Relaxed structures from a DFT study of the reaction In (adatom) + Si (top layer) → In (top layer) + Si (adatom) (incorporation of an adatom) on clean Si(001)-2×1, strained by −1.5% in its plane

They can include metastable forms and reference structures, such as a clean host or a free molecule. Learned potentials proposed many of the starting structures, and made any amorphous part.

A slab (H32InSi112, net moment 1 μB), relaxed in r2SCAN+rVV10 with the first 64 atoms held:
145
Lattice="15.1441 0 0 0 15.1441 0 0 0 25" pbc="T T F"
H 1.893 0.771 6
H 5.679 0.771 6
H 9.465 0.771 6
H 13.251 0.771 6
H 1.893 3.015 6
H 5.679 3.015 6
H 9.465 3.015 6
H 13.251 3.015 6
H 1.893 4.557 6
H 5.679 4.557 6
H 9.465 4.557 6
H 13.251 4.557 6
H 1.893 6.801 6
H 5.679 6.801 6
H 9.465 6.801 6
H 13.251 6.801 6
H 1.893 8.343 6
H 5.679 8.343 6
H 9.465 8.343 6
H 13.251 8.343 6
H 1.893 10.587 6
H 5.679 10.587 6
H 9.465 10.587 6
H 13.251 10.587 6
H 1.893 12.129 6
H 5.679 12.129 6
H 9.465 12.129 6
H 13.251 12.129 6
H 1.893 14.373 6
H 5.679 14.373 6
H 9.465 14.373 6
H 13.251 14.373 6
Si 1.893 1.893 6.98
Si 5.679 1.893 6.98
Si 9.465 1.893 6.98
Si 13.251 1.893 6.98
Si 1.893 5.679 6.98
Si 5.679 5.679 6.98
Si 9.465 5.679 6.98
Si 13.251 5.679 6.98
Si 1.893 9.465 6.98
Si 5.679 9.465 6.98
Si 9.465 9.465 6.98
Si 13.251 9.465 6.98
Si 1.893 13.251 6.98
Si 5.679 13.251 6.98
Si 9.465 13.251 6.98
Si 13.251 13.251 6.98
Si 0 1.893 8.354
Si 3.786 1.893 8.354
Si 7.572 1.893 8.354
Si 11.358 1.893 8.354
Si 0 5.679 8.354
Si 3.786 5.679 8.354
Si 7.572 5.679 8.354
Si 11.358 5.679 8.354
Si 0 9.465 8.354
Si 3.786 9.465 8.354
Si 7.572 9.465 8.354
Si 11.358 9.465 8.354
Si 0 13.251 8.354
Si 3.786 13.251 8.354
Si 7.572 13.251 8.354
Si 11.358 13.251 8.354
Si 3.809 -0.001 9.73
Si 15.085 0 9.724
Si 3.85 3.786 9.727
Si 7.562 3.787 9.733
Si 11.412 3.787 9.731
Si 15.122 3.787 9.728
Si 3.806 7.57 9.723
Si 7.508 7.569 9.721
Si 11.377 7.571 9.723
Si 15.082 7.569 9.719
Si 3.844 11.361 9.725
Si 7.546 11.363 9.721
Si 11.412 11.36 9.722
Si 15.125 11.361 9.72
Si 7.516 15.141 9.732
Si 11.374 15.142 9.727
Si 1.92 3.787 11.003
Si 9.492 3.796 11.029
Si 9.434 7.548 10.995
Si 1.867 7.564 10.994
Si 1.916 11.36 11.002
Si 9.479 11.363 10.997
Si 1.868 15.142 11.004
Si 9.443 15.134 11.017
Si 5.657 0 11.204
Si 13.226 0.006 11.187
Si 5.71 3.786 11.198
Si 13.274 3.794 11.196
Si 5.652 7.568 11.192
Si 13.23 7.561 11.183
Si 5.701 11.365 11.193
Si 13.277 11.368 11.178
Si 1.898 1.893 12.346
Si 1.891 9.457 12.33
Si 9.446 9.454 12.294
Si 9.472 1.886 12.355
Si 1.891 5.681 12.352
Si 9.515 5.689 12.38
Si 1.897 13.249 12.353
Si 9.476 13.235 12.372
Si 5.691 1.896 12.625
Si 13.253 1.896 12.608
Si 5.674 5.682 12.619
Si 13.229 5.68 12.624
Si 5.647 9.466 12.601
Si 13.237 9.471 12.572
Si 5.685 13.249 12.629
Si 13.264 13.258 12.601
Si 7.656 9.418 13.841
Si 11.216 9.452 13.775
Si 0.099 1.792 13.884
Si 7.685 1.785 13.903
Si 3.693 2.006 13.89
Si 11.272 2.007 13.894
Si 3.682 5.573 13.902
Si 7.677 5.728 13.884
Si 11.259 5.676 13.932
Si 0.081 5.796 13.881
Si 0.079 9.369 13.85
Si 3.666 9.577 13.891
Si 3.688 13.136 13.902
Si 11.295 13.151 13.9
Si 0.096 13.374 13.891
Si 7.676 13.376 13.92
Si 2.795 0.002 14.631
Si 10.384 0.006 14.646
Si 0.985 3.799 14.63
Si 2.772 7.575 14.643
Si 0.959 11.362 14.644
Si 8.579 11.376 14.638
Si 8.617 3.765 14.656
Si 8.467 7.595 15.057
Si 10.844 7.608 15.222
Si 10.823 11.28 15.267
Si 0.58 0.013 15.386
Si 8.169 0.011 15.403
Si 3.199 3.785 15.39
Si 10.828 3.814 15.358
Si 0.529 7.597 15.364
Si 3.183 11.353 15.395
In 12.715 9.267 16.553

A slab (H32InSi112, net moment 1 μB), relaxed in r2SCAN+rVV10 with the first 64 atoms held:
145
Lattice="15.1441 0 0 0 15.1441 0 0 0 25" pbc="T T F"
H 1.893 0.771 6
H 5.679 0.771 6
H 9.465 0.771 6
H 13.251 0.771 6
H 1.893 3.015 6
H 5.679 3.015 6
H 9.465 3.015 6
H 13.251 3.015 6
H 1.893 4.557 6
H 5.679 4.557 6
H 9.465 4.557 6
H 13.251 4.557 6
H 1.893 6.801 6
H 5.679 6.801 6
H 9.465 6.801 6
H 13.251 6.801 6
H 1.893 8.343 6
H 5.679 8.343 6
H 9.465 8.343 6
H 13.251 8.343 6
H 1.893 10.587 6
H 5.679 10.587 6
H 9.465 10.587 6
H 13.251 10.587 6
H 1.893 12.129 6
H 5.679 12.129 6
H 9.465 12.129 6
H 13.251 12.129 6
H 1.893 14.373 6
H 5.679 14.373 6
H 9.465 14.373 6
H 13.251 14.373 6
Si 1.893 1.893 6.98
Si 5.679 1.893 6.98
Si 9.465 1.893 6.98
Si 13.251 1.893 6.98
Si 1.893 5.679 6.98
Si 5.679 5.679 6.98
Si 9.465 5.679 6.98
Si 13.251 5.679 6.98
Si 1.893 9.465 6.98
Si 5.679 9.465 6.98
Si 9.465 9.465 6.98
Si 13.251 9.465 6.98
Si 1.893 13.251 6.98
Si 5.679 13.251 6.98
Si 9.465 13.251 6.98
Si 13.251 13.251 6.98
Si 0 1.893 8.354
Si 3.786 1.893 8.354
Si 7.572 1.893 8.354
Si 11.358 1.893 8.354
Si 0 5.679 8.354
Si 3.786 5.679 8.354
Si 7.572 5.679 8.354
Si 11.358 5.679 8.354
Si 0 9.465 8.354
Si 3.786 9.465 8.354
Si 7.572 9.465 8.354
Si 11.358 9.465 8.354
Si 0 13.251 8.354
Si 3.786 13.251 8.354
Si 7.572 13.251 8.354
Si 11.358 13.251 8.354
Si 3.802 0.002 9.728
Si 7.513 0 9.724
Si 11.382 0 9.73
Si 15.088 0.003 9.732
Si 3.84 3.784 9.723
Si 7.553 3.783 9.72
Si 11.416 3.784 9.725
Si 15.117 3.781 9.721
Si 3.807 7.573 9.722
Si 7.511 7.575 9.719
Si 11.378 7.575 9.723
Si 15.081 7.576 9.72
Si 3.841 11.357 9.731
Si 7.551 11.357 9.729
Si 11.422 11.357 9.728
Si 15.133 11.357 9.733
Si 1.87 0.011 11.018
Si 9.441 0 11.003
Si 1.906 3.78 10.997
Si 9.488 3.784 11.001
Si 1.864 7.598 10.991
Si 9.44 7.579 10.993
Si 1.919 11.352 11.028
Si 9.492 11.356 11.004
Si 13.23 -0.001 11.204
Si 5.705 3.776 11.179
Si 13.273 3.778 11.193
Si 5.659 7.583 11.183
Si 13.225 7.575 11.191
Si 5.702 11.351 11.197
Si 13.282 11.358 11.198
Si 5.654 15.138 11.188
Si 1.878 5.691 12.291
Si 9.464 5.686 12.33
Si 9.469 13.25 12.347
Si 1.903 1.909 12.374
Si 9.47 1.893 12.351
Si 1.946 9.457 12.376
Si 9.465 9.461 12.353
Si 1.9 13.26 12.356
Si 5.692 1.885 12.603
Si 13.257 1.894 12.63
Si 5.666 5.674 12.572
Si 13.22 5.678 12.599
Si 5.659 9.464 12.624
Si 13.245 9.461 12.619
Si 5.682 13.248 12.609
Si 13.263 13.248 12.625
Si 0.088 5.72 13.837
Si 3.645 5.692 13.776
Si 7.652 5.773 13.85
Si 0.103 1.766 13.923
Si 7.671 1.767 13.891
Si 3.723 1.995 13.901
Si 11.26 2.01 13.9
Si 11.238 5.57 13.889
Si 7.654 9.346 13.883
Si 0.107 9.419 13.879
Si 3.688 9.469 13.93
Si 11.255 9.573 13.906
Si 3.701 13.14 13.896
Si 11.266 13.14 13.891
Si 0.112 13.361 13.904
Si 7.671 13.351 13.885
Si 10.369 0 14.632
Si 1.015 3.764 14.636
Si 8.533 3.78 14.64
Si 10.344 7.571 14.646
Si 8.556 11.343 14.631
Si 1.052 11.381 14.649
Si 2.812 15.14 14.648
Si 0.904 7.548 15.04
Si 3.279 7.537 15.226
Si 3.256 3.865 15.271
Si 10.756 3.793 15.392
Si 8.099 7.544 15.365
Si 3.259 11.331 15.359
Si 10.771 11.362 15.391
Si 0.597 15.132 15.407
Si 8.154 15.13 15.389
In 5.162 5.884 16.554

A slab (H32InSi112, net moment 1 μB), relaxed in r2SCAN+rVV10 with the first 64 atoms held:
145
Lattice="15.1441 0 0 0 15.1441 0 0 0 25" pbc="T T F"
H 1.893 0.771 6
H 5.679 0.771 6
H 9.465 0.771 6
H 13.251 0.771 6
H 1.893 3.015 6
H 5.679 3.015 6
H 9.465 3.015 6
H 13.251 3.015 6
H 1.893 4.557 6
H 5.679 4.557 6
H 9.465 4.557 6
H 13.251 4.557 6
H 1.893 6.801 6
H 5.679 6.801 6
H 9.465 6.801 6
H 13.251 6.801 6
H 1.893 8.343 6
H 5.679 8.343 6
H 9.465 8.343 6
H 13.251 8.343 6
H 1.893 10.587 6
H 5.679 10.587 6
H 9.465 10.587 6
H 13.251 10.587 6
H 1.893 12.129 6
H 5.679 12.129 6
H 9.465 12.129 6
H 13.251 12.129 6
H 1.893 14.373 6
H 5.679 14.373 6
H 9.465 14.373 6
H 13.251 14.373 6
Si 1.893 1.893 6.98
Si 5.679 1.893 6.98
Si 9.465 1.893 6.98
Si 13.251 1.893 6.98
Si 1.893 5.679 6.98
Si 5.679 5.679 6.98
Si 9.465 5.679 6.98
Si 13.251 5.679 6.98
Si 1.893 9.465 6.98
Si 5.679 9.465 6.98
Si 9.465 9.465 6.98
Si 13.251 9.465 6.98
Si 1.893 13.251 6.98
Si 5.679 13.251 6.98
Si 9.465 13.251 6.98
Si 13.251 13.251 6.98
Si 0 1.893 8.354
Si 3.786 1.893 8.354
Si 7.572 1.893 8.354
Si 11.358 1.893 8.354
Si 0 5.679 8.354
Si 3.786 5.679 8.354
Si 7.572 5.679 8.354
Si 11.358 5.679 8.354
Si 0 9.465 8.354
Si 3.786 9.465 8.354
Si 7.572 9.465 8.354
Si 11.358 9.465 8.354
Si 0 13.251 8.354
Si 3.786 13.251 8.354
Si 7.572 13.251 8.354
Si 11.358 13.251 8.354
Si 3.807 0 9.73
Si 7.511 0 9.728
Si 11.374 0 9.725
Si 15.084 0 9.723
Si 3.852 3.788 9.736
Si 7.54 3.788 9.732
Si 11.402 3.783 9.718
Si 15.133 3.783 9.719
Si 3.826 7.572 9.724
Si 7.505 7.572 9.729
Si 11.37 7.572 9.719
Si 15.093 7.572 9.718
Si 3.853 11.356 9.736
Si 7.541 11.356 9.733
Si 11.402 11.361 9.719
Si 15.133 11.361 9.719
Si 1.866 0.001 11.004
Si 9.439 0 11.007
Si 1.919 3.787 11.011
Si 9.477 3.789 11.006
Si 1.886 7.572 10.983
Si 9.435 7.572 11
Si 1.919 11.359 11.011
Si 9.478 11.355 11.008
Si 5.656 0 11.204
Si 13.225 0 11.186
Si 5.705 3.806 11.228
Si 13.272 3.757 11.155
Si 5.659 7.572 11.222
Si 13.228 7.572 11.164
Si 5.704 11.337 11.228
Si 13.272 11.386 11.155
Si 9.468 1.895 12.349
Si 1.944 5.694 12.331
Si 9.455 5.682 12.343
Si 1.944 9.451 12.33
Si 9.454 9.46 12.343
Si 1.896 1.892 12.355
Si 9.468 13.25 12.351
Si 1.897 13.254 12.356
Si 13.226 5.652 12.54
Si 13.225 9.491 12.541
Si 5.69 1.896 12.628
Si 13.255 1.887 12.605
Si 5.691 13.248 12.627
Si 13.255 13.256 12.604
Si 5.687 5.701 12.677
Si 5.686 9.443 12.678
Si 11.257 5.569 13.821
Si 0.078 5.702 13.768
Si 0.078 9.44 13.769
Si 11.256 9.574 13.822
Si 0.092 1.766 13.894
Si 7.686 1.791 13.906
Si 3.693 1.998 13.899
Si 11.272 2.004 13.883
Si 3.651 5.632 13.933
Si 7.712 5.825 13.943
Si 7.711 9.317 13.944
Si 3.65 9.513 13.932
Si 3.694 13.147 13.9
Si 11.274 13.141 13.884
Si 0.092 13.377 13.893
Si 7.685 13.352 13.907
Si 2.792 0.001 14.639
Si 10.383 0 14.632
Si 1.012 3.753 14.622
Si 8.594 3.8 14.635
Si 8.592 11.342 14.635
Si 1.011 11.389 14.622
Si 10.674 7.571 14.901
Si 0.554 7.571 15.112
Si 3.005 7.572 15.108
Si 0.574 -0.001 15.4
Si 8.173 0 15.392
Si 3.21 3.793 15.372
Si 10.825 3.807 15.355
Si 10.823 11.337 15.353
Si 3.209 11.351 15.371
Si 8.283 7.571 15.491
In 13.124 7.571 16.088

A slab (H32InSi112, net moment 1 μB), relaxed in r2SCAN+rVV10 with the first 64 atoms held:
145
Lattice="15.1441 0 0 0 15.1441 0 0 0 25" pbc="T T F"
H 1.893 0.771 6
H 5.679 0.771 6
H 9.465 0.771 6
H 13.251 0.771 6
H 1.893 3.015 6
H 5.679 3.015 6
H 9.465 3.015 6
H 13.251 3.015 6
H 1.893 4.557 6
H 5.679 4.557 6
H 9.465 4.557 6
H 13.251 4.557 6
H 1.893 6.801 6
H 5.679 6.801 6
H 9.465 6.801 6
H 13.251 6.801 6
H 1.893 8.343 6
H 5.679 8.343 6
H 9.465 8.343 6
H 13.251 8.343 6
H 1.893 10.587 6
H 5.679 10.587 6
H 9.465 10.587 6
H 13.251 10.587 6
H 1.893 12.129 6
H 5.679 12.129 6
H 9.465 12.129 6
H 13.251 12.129 6
H 1.893 14.373 6
H 5.679 14.373 6
H 9.465 14.373 6
H 13.251 14.373 6
Si 1.893 1.893 6.98
Si 5.679 1.893 6.98
Si 9.465 1.893 6.98
Si 13.251 1.893 6.98
Si 1.893 5.679 6.98
Si 5.679 5.679 6.98
Si 9.465 5.679 6.98
Si 13.251 5.679 6.98
Si 1.893 9.465 6.98
Si 5.679 9.465 6.98
Si 9.465 9.465 6.98
Si 13.251 9.465 6.98
Si 1.893 13.251 6.98
Si 5.679 13.251 6.98
Si 9.465 13.251 6.98
Si 13.251 13.251 6.98
Si 0 1.893 8.354
Si 3.786 1.893 8.354
Si 7.572 1.893 8.354
Si 11.358 1.893 8.354
Si 0 5.679 8.354
Si 3.786 5.679 8.354
Si 7.572 5.679 8.354
Si 11.358 5.679 8.354
Si 0 9.465 8.354
Si 3.786 9.465 8.354
Si 7.572 9.465 8.354
Si 11.358 9.465 8.354
Si 0 13.251 8.354
Si 3.786 13.251 8.354
Si 7.572 13.251 8.354
Si 11.358 13.251 8.354
Si 3.846 0 9.723
Si 7.556 0 9.725
Si 11.419 0 9.728
Si 15.122 0 9.73
Si 3.797 3.783 9.72
Si 7.528 3.783 9.718
Si 11.389 3.788 9.732
Si 15.077 3.788 9.736
Si 3.837 7.572 9.718
Si 7.56 7.572 9.719
Si 11.425 7.572 9.729
Si 15.104 7.572 9.724
Si 3.797 11.361 9.719
Si 7.528 11.362 9.718
Si 11.39 11.357 9.732
Si 15.078 11.356 9.736
Si 1.92 -0.001 11.003
Si 9.491 0 11.007
Si 1.867 3.785 11.01
Si 9.452 3.789 11.007
Si 1.9 7.572 10.982
Si 9.495 7.572 11
Si 1.867 11.358 11.01
Si 9.453 11.355 11.006
Si 5.705 0 11.185
Si 13.274 0 11.204
Si 5.658 3.758 11.155
Si 13.226 3.807 11.228
Si 5.703 7.573 11.164
Si 13.271 7.573 11.222
Si 13.225 11.338 11.228
Si 5.658 11.387 11.155
Si 1.843 5.693 12.33
Si 9.477 5.683 12.343
Si 1.843 9.45 12.331
Si 9.476 9.461 12.342
Si 9.461 13.248 12.349
Si 1.889 1.89 12.355
Si 9.461 1.894 12.351
Si 1.89 13.253 12.354
Si 5.706 5.654 12.541
Si 5.705 9.492 12.541
Si 5.675 1.888 12.604
Si 13.239 1.896 12.627
Si 13.239 13.249 12.628
Si 5.675 13.257 12.605
Si 13.244 5.701 12.677
Si 13.242 9.444 12.676
Si 7.674 5.569 13.822
Si 3.709 5.704 13.769
Si 3.708 9.442 13.769
Si 7.674 9.575 13.821
Si 3.694 1.767 13.892
Si 11.244 1.793 13.906
Si 0.091 1.996 13.899
Si 7.656 2.004 13.884
Si 0.136 5.63 13.931
Si 11.219 5.828 13.944
Si 11.218 9.32 13.942
Si 0.134 9.514 13.932
Si 0.092 13.146 13.899
Si 7.657 13.14 13.883
Si 3.693 13.379 13.893
Si 11.244 13.354 13.906
Si 0.993 -0.001 14.639
Si 8.546 0 14.632
Si 2.775 3.755 14.621
Si 10.339 3.803 14.636
Si 10.336 11.345 14.635
Si 2.774 11.392 14.621
Si 8.26 7.573 14.898
Si 0.782 7.572 15.102
Si 3.234 7.573 15.114
Si 3.211 0.001 15.401
Si 10.757 0.001 15.392
Si 0.577 3.792 15.371
Si 8.107 3.807 15.354
Si 8.105 11.337 15.355
Si 0.576 11.352 15.372
Si 10.649 7.575 15.49
In 5.808 7.573 16.085

A slab (H32InSi112, net moment 1 μB), relaxed in r2SCAN+rVV10 with the first 64 atoms held:
145
Lattice="15.1441 0 0 0 15.1441 0 0 0 25" pbc="T T F"
H 1.893 0.771 6
H 5.679 0.771 6
H 9.465 0.771 6
H 13.251 0.771 6
H 1.893 3.015 6
H 5.679 3.015 6
H 9.465 3.015 6
H 13.251 3.015 6
H 1.893 4.557 6
H 5.679 4.557 6
H 9.465 4.557 6
H 13.251 4.557 6
H 1.893 6.801 6
H 5.679 6.801 6
H 9.465 6.801 6
H 13.251 6.801 6
H 1.893 8.343 6
H 5.679 8.343 6
H 9.465 8.343 6
H 13.251 8.343 6
H 1.893 10.587 6
H 5.679 10.587 6
H 9.465 10.587 6
H 13.251 10.587 6
H 1.893 12.129 6
H 5.679 12.129 6
H 9.465 12.129 6
H 13.251 12.129 6
H 1.893 14.373 6
H 5.679 14.373 6
H 9.465 14.373 6
H 13.251 14.373 6
Si 1.893 1.893 6.98
Si 5.679 1.893 6.98
Si 9.465 1.893 6.98
Si 13.251 1.893 6.98
Si 1.893 5.679 6.98
Si 5.679 5.679 6.98
Si 9.465 5.679 6.98
Si 13.251 5.679 6.98
Si 1.893 9.465 6.98
Si 5.679 9.465 6.98
Si 9.465 9.465 6.98
Si 13.251 9.465 6.98
Si 1.893 13.251 6.98
Si 5.679 13.251 6.98
Si 9.465 13.251 6.98
Si 13.251 13.251 6.98
Si 0 1.893 8.354
Si 3.786 1.893 8.354
Si 7.572 1.893 8.354
Si 11.358 1.893 8.354
Si 0 5.679 8.354
Si 3.786 5.679 8.354
Si 7.572 5.679 8.354
Si 11.358 5.679 8.354
Si 0 9.465 8.354
Si 3.786 9.465 8.354
Si 7.572 9.465 8.354
Si 11.358 9.465 8.354
Si 0 13.251 8.354
Si 3.786 13.251 8.354
Si 7.572 13.251 8.354
Si 11.358 13.251 8.354
Si 3.844 0.001 9.722
Si 15.121 0.001 9.724
Si 3.806 3.787 9.731
Si 7.515 3.787 9.732
Si 11.368 3.786 9.733
Si 15.077 3.787 9.728
Si 3.846 7.569 9.718
Si 7.557 7.571 9.724
Si 11.424 7.568 9.724
Si 15.127 7.571 9.725
Si 3.804 11.361 9.72
Si 7.521 11.359 9.726
Si 11.389 11.363 9.719
Si 15.083 11.359 9.725
Si 7.552 15.143 9.725
Si 11.411 15.142 9.731
Si 1.915 0.003 10.999
Si 1.863 3.789 11.004
Si 9.436 3.79 11.027
Si 9.496 7.543 11.001
Si 1.922 7.569 10.999
Si 1.869 11.359 11
Si 9.458 11.359 10.997
Si 9.48 15.137 11.015
Si 5.702 0.012 11.186
Si 13.275 0.006 11.193
Si 5.655 3.794 11.2
Si 13.218 3.792 11.198
Si 5.701 7.557 11.179
Si 13.283 7.565 11.193
Si 5.652 11.366 11.179
Si 13.228 11.359 11.195
Si 1.888 1.894 12.347
Si 1.9 9.464 12.342
Si 9.54 9.456 12.303
Si 1.886 13.253 12.342
Si 9.459 1.883 12.358
Si 1.891 5.683 12.354
Si 9.447 5.676 12.383
Si 9.468 13.232 12.361
Si 5.676 1.897 12.614
Si 13.241 1.897 12.617
Si 5.692 5.685 12.628
Si 13.236 5.681 12.626
Si 5.665 9.46 12.569
Si 13.267 9.461 12.605
Si 5.654 13.262 12.596
Si 13.252 13.257 12.611
Si 7.708 9.487 13.721
Si 3.685 1.787 13.887
Si 11.252 1.795 13.897
Si 0.09 2.008 13.891
Si 7.657 2.026 13.902
Si 0.092 5.573 13.896
Si 7.676 5.623 13.916
Si 3.696 5.798 13.89
Si 11.248 5.806 13.913
Si 11.285 9.305 13.883
Si 3.7 9.356 13.882
Si 0.109 9.572 13.886
Si 0.096 13.141 13.888
Si 7.635 13.206 13.873
Si 3.679 13.377 13.888
Si 11.265 13.386 13.894
Si 0.983 0.005 14.631
Si 8.57 0.041 14.647
Si 2.797 3.795 14.629
Si 10.358 3.802 14.631
Si 0.997 7.571 14.645
Si 10.481 11.335 14.599
Si 2.801 11.362 14.618
Si 8.408 7.595 14.934
Si 8.213 11.316 15.147
Si 3.199 0.01 15.391
Si 10.782 0.014 15.4
Si 0.583 3.789 15.386
Si 8.147 3.809 15.377
Si 3.227 7.58 15.391
Si 10.774 7.581 15.433
Si 0.59 11.356 15.38
In 7.174 9.258 16.784

A slab (H32InSi112, net moment 1 μB), relaxed in r2SCAN+rVV10 with the first 64 atoms held:
145
Lattice="15.1441 0 0 0 15.1441 0 0 0 25" pbc="T T F"
H 1.893 0.771 6
H 5.679 0.771 6
H 9.465 0.771 6
H 13.251 0.771 6
H 1.893 3.015 6
H 5.679 3.015 6
H 9.465 3.015 6
H 13.251 3.015 6
H 1.893 4.557 6
H 5.679 4.557 6
H 9.465 4.557 6
H 13.251 4.557 6
H 1.893 6.801 6
H 5.679 6.801 6
H 9.465 6.801 6
H 13.251 6.801 6
H 1.893 8.343 6
H 5.679 8.343 6
H 9.465 8.343 6
H 13.251 8.343 6
H 1.893 10.587 6
H 5.679 10.587 6
H 9.465 10.587 6
H 13.251 10.587 6
H 1.893 12.129 6
H 5.679 12.129 6
H 9.465 12.129 6
H 13.251 12.129 6
H 1.893 14.373 6
H 5.679 14.373 6
H 9.465 14.373 6
H 13.251 14.373 6
Si 1.893 1.893 6.98
Si 5.679 1.893 6.98
Si 9.465 1.893 6.98
Si 13.251 1.893 6.98
Si 1.893 5.679 6.98
Si 5.679 5.679 6.98
Si 9.465 5.679 6.98
Si 13.251 5.679 6.98
Si 1.893 9.465 6.98
Si 5.679 9.465 6.98
Si 9.465 9.465 6.98
Si 13.251 9.465 6.98
Si 1.893 13.251 6.98
Si 5.679 13.251 6.98
Si 9.465 13.251 6.98
Si 13.251 13.251 6.98
Si 0 1.893 8.354
Si 3.786 1.893 8.354
Si 7.572 1.893 8.354
Si 11.358 1.893 8.354
Si 0 5.679 8.354
Si 3.786 5.679 8.354
Si 7.572 5.679 8.354
Si 11.358 5.679 8.354
Si 0 9.465 8.354
Si 3.786 9.465 8.354
Si 7.572 9.465 8.354
Si 11.358 9.465 8.354
Si 0 13.251 8.354
Si 3.786 13.251 8.354
Si 7.572 13.251 8.354
Si 11.358 13.251 8.354
Si 3.806 -0.001 9.73
Si 7.514 -0.001 9.73
Si 11.372 -0.001 9.729
Si 15.079 -0.001 9.727
Si 3.843 3.784 9.723
Si 7.552 3.786 9.724
Si 11.408 3.789 9.734
Si 15.119 3.786 9.725
Si 3.804 7.57 9.722
Si 7.526 7.573 9.728
Si 11.39 7.569 9.721
Si 15.083 7.571 9.725
Si 3.843 11.362 9.718
Si 7.556 11.36 9.722
Si 11.421 11.36 9.726
Si 15.125 11.359 9.724
Si 9.438 -0.001 11.017
Si 1.914 3.783 10.998
Si 9.475 3.798 11.02
Si 1.868 7.57 11.001
Si 9.46 7.572 11.004
Si 1.92 11.359 10.999
Si 9.49 11.377 11.001
Si 1.864 15.141 11.004
Si 5.704 3.775 11.186
Si 13.273 3.785 11.196
Si 5.656 7.565 11.18
Si 13.231 7.57 11.198
Si 5.7 11.373 11.175
Si 13.282 11.36 11.194
Si 5.655 15.14 11.2
Si 13.221 15.139 11.196
Si 1.891 1.893 12.346
Si 1.887 5.675 12.345
Si 1.901 9.465 12.342
Si 9.574 9.474 12.313
Si 9.463 1.899 12.355
Si 9.485 5.697 12.365
Si 1.893 13.247 12.352
Si 9.462 13.253 12.368
Si 5.682 1.891 12.619
Si 13.246 1.889 12.613
Si 5.657 5.67 12.597
Si 13.244 5.674 12.618
Si 5.654 9.473 12.569
Si 13.262 9.468 12.612
Si 5.686 13.246 12.623
Si 13.241 13.248 12.618
Si 7.705 9.442 13.714
Si 0.094 1.78 13.889
Si 7.669 1.761 13.904
Si 3.687 2.003 13.888
Si 11.258 1.988 13.893
Si 3.681 5.554 13.888
Si 11.252 5.594 13.894
Si 7.645 5.695 13.869
Si 0.093 5.789 13.889
Si 0.107 9.353 13.885
Si 3.695 9.579 13.889
Si 11.287 9.578 13.889
Si 3.694 13.135 13.891
Si 11.259 13.119 13.909
Si 7.678 13.341 13.901
Si 0.092 13.358 13.893
Si 0.986 3.784 14.63
Si 2.802 7.568 14.618
Si 0.991 11.357 14.638
Si 2.798 15.14 14.628
Si 10.369 15.125 14.636
Si 8.607 3.736 14.654
Si 8.495 11.361 14.82
Si 8.328 7.596 15.05
Si 10.709 7.594 14.964
Si 3.202 3.779 15.394
Si 10.815 3.785 15.377
Si 0.592 7.572 15.381
Si 10.832 11.333 15.421
Si 3.215 11.356 15.393
Si 0.584 15.142 15.384
Si 8.154 15.126 15.389
In 7.707 9.602 16.759
